Relaxed crystal structures

Rb2LaNb2O7Cl (P4/mmm), relaxed in r2SCAN+rVV10:
{"group": "P4/mmm", "cell": {"a": 3.871, "c": 14.929}, "sites": [["Rb", "2g", 0, 0, 0.3673], ["La", "1a", 0, 0, 0], ["Nb", "2h", 0.5, 0.5, 0.1534], ["O", "1c", 0.5, 0.5, 0], ["O", "2h", 0.5, 0.5, 0.2721], ["O", "4i", 0, 0.5, 0.1242], ["Cl", "1d", 0.5, 0.5, 0.5]]}

RbLaTa2O7 (P4/mmm), relaxed in r2SCAN+rVV10:
{"group": "P4/mmm", "cell": {"a": 3.865, "c": 11.149}, "sites": [["Rb", "1b", 0, 0, 0.5], ["La", "1a", 0, 0, 0], ["Ta", "2h", 0.5, 0.5, 0.2052], ["O", "1c", 0.5, 0.5, 0], ["O", "2h", 0.5, 0.5, 0.3651], ["O", "4i", 0, 0.5, 0.1662]]}

CsLaTa2O7 (P4/mmm), relaxed in r2SCAN+rVV10:
{"group": "P4/mmm", "cell": {"a": 3.884, "c": 11.302}, "sites": [["Cs", "1b", 0, 0, 0.5], ["La", "1a", 0, 0, 0], ["Ta", "2h", 0.5, 0.5, 0.2005], ["O", "1c", 0.5, 0.5, 0], ["O", "2h", 0.5, 0.5, 0.3581], ["O", "4i", 0, 0.5, 0.163]]}

Tl2O (R-3m), relaxed in r2SCAN+rVV10:
{"group": "R-3m", "cell": {"a": 3.499, "c": 19.172}, "sites": [["O", "3a", 0, 0, 0], ["Tl", "6c", 0, 0, 0.2544]]}

Cs3RbO2 (P-3m1), relaxed in r2SCAN+rVV10:
{"group": "P-3m1", "cell": {"a": 8.223, "c": 6.498}, "sites": [["O", "1a", 0, 0, 0], ["O", "3e", 0.5, 0, 0], ["Rb", "2d", "1/3", "2/3", 0.2085], ["Cs", "6i", 0.8329, 0.1671, 0.233]]}

Cs3RbO2 (R3m), relaxed in r2SCAN+rVV10:
{"group": "R3m", "cell": {"a": 4.152, "c": 37.487}, "sites": [["O", "3a", 0, 0, 0], ["O", "3a", 0, 0, 0.1763], ["Cs", "3a", 0, 0, 0.7073], ["Cs", "3a", 0, 0, 0.2936], ["Cs", "3a", 0, 0, 0.4695], ["Rb", "3a", 0, 0, 0.8774]]}

RbTl5O3 (P31m), relaxed in r2SCAN+rVV10:
{"group": "P31m", "cell": {"a": 6.148, "c": 6.46}, "sites": [["O", "3c", 0.3554, 0, 0], ["Rb", "1a", 0, 0, 0.2807], ["Tl", "2b", "1/3", "2/3", 0.2264], ["Tl", "3c", 0.6721, 0, 0.7756]]}

Cs6RbTlO4 (P3m1), relaxed in r2SCAN+rVV10:
{"group": "P3m1", "cell": {"a": 7.935, "c": 6.8}, "sites": [["O", "1a", 0, 0, 0], ["O", "3d", 0.4859, 0.5141, -0.0076], ["Tl", "1b", "1/3", "2/3", 0.171], ["Rb", "1c", "2/3", "1/3", 0.8144], ["Cs", "3d", 0.8373, 0.1627, 0.2296], ["Cs", "3d", 0.1668, 0.8332, 0.7502]]}

RbTlRe2O8 (I-4), relaxed in r2SCAN+rVV10:
{"group": "I-4", "cell": {"a": 5.799, "c": 12.686}, "sites": [["Re", "2a", 0, 0, 0], ["Re", "2c", 0, 0.5, 0.25], ["Rb", "2b", 0, 0, 0.5], ["Tl", "2d", 0, 0.5, 0.75], ["O", "8g", 0.2118, 0.1231, 0.078], ["O", "8g", 0.8744, 0.7105, 0.3278]]}
